Relaxed structures: Fm-3m RbH(110) on F-43m CdSe(110)

1 cell of RbH(110) on 1 of CdSe(110), with [1-10] along [1-10]; the film is strained by +2.5% and +2.5% in the plane and −1.2% along its normal. The learned potential PET-MAD placed the film on the substrate, for up to three pairs of terminations. DFT then relaxed up to 6 Å on each side of the interface, with the rest of the substrate held and the rest of the film rigid, and the same atoms of each slab alone.

The interface (11 Cd, 9 H, 9 Rb and 11 Se atoms), relaxed in r2SCAN+rVV10:
40
Lattice="4.3211 0 0 0 6.1109 0 0 0 53.76" pbc="T T F"
Se 2.166 1.693 6.959
Cd 0.005 0.479 7.691
Cd 2.165 3.071 9.184
Se 0.004 4.598 9.353
Se 2.165 1.574 11.421
Cd 0.005 0.041 11.51
Cd 2.161 3.055 13.615
Se 0 4.583 13.615
Cd 0 0 15.776
Se 2.161 1.528 15.776
Cd 2.161 3.055 17.936
Se 0 4.583 17.936
Cd 0 0 20.097
Se 2.161 1.528 20.097
Cd 2.161 3.055 22.258
Se 0 4.583 22.258
Se 2.154 1.506 24.384
Cd 4.314 6.099 24.428
Cd 2.151 3.035 26.524
Se 4.311 4.57 26.59
Cd 4.307 0.042 28.683
Se 2.146 1.576 28.682
H 4.307 5.656 30.448
Rb 4.306 3.033 30.68
Rb 2.146 0.098 32.263
H 2.145 3.145 32.585
H 4.303 0.148 34.365
Rb 4.304 3.207 34.538
Rb 2.143 0.165 36.529
H 2.143 3.22 36.529
H 4.304 0.165 38.611
Rb 4.304 3.22 38.611
Rb 2.143 0.165 40.693
H 2.143 3.22 40.693
H 4.304 0.161 42.685
Rb 4.299 3.222 42.762
Rb 2.146 0.169 44.823
H 2.143 3.218 44.925
H 4.304 0.168 46.681
Rb 4.302 3.222 46.835

The strained slab of Fm-3m RbH(110) alone (9 H and 9 Rb atoms), relaxed in r2SCAN+rVV10:
18
Lattice="4.3211 0 0 0 6.1109 0 0 0 30.24" pbc="T T F"
Rb 4.302 3.226 6.895
H 4.301 0.17 7.048
H 2.142 3.222 8.805
Rb 2.142 0.173 8.908
H 4.303 0.166 11.044
Rb 4.303 3.229 10.971
Rb 2.144 0.171 13.039
H 2.144 3.227 13.039
H 4.305 0.171 15.121
Rb 4.305 3.227 15.121
Rb 2.144 0.171 17.203
H 2.144 3.227 17.203
H 4.305 0.168 19.195
Rb 4.3 3.229 19.272
Rb 2.147 0.175 21.333
H 2.144 3.224 21.435
H 4.305 0.174 23.191
Rb 4.303 3.229 23.345
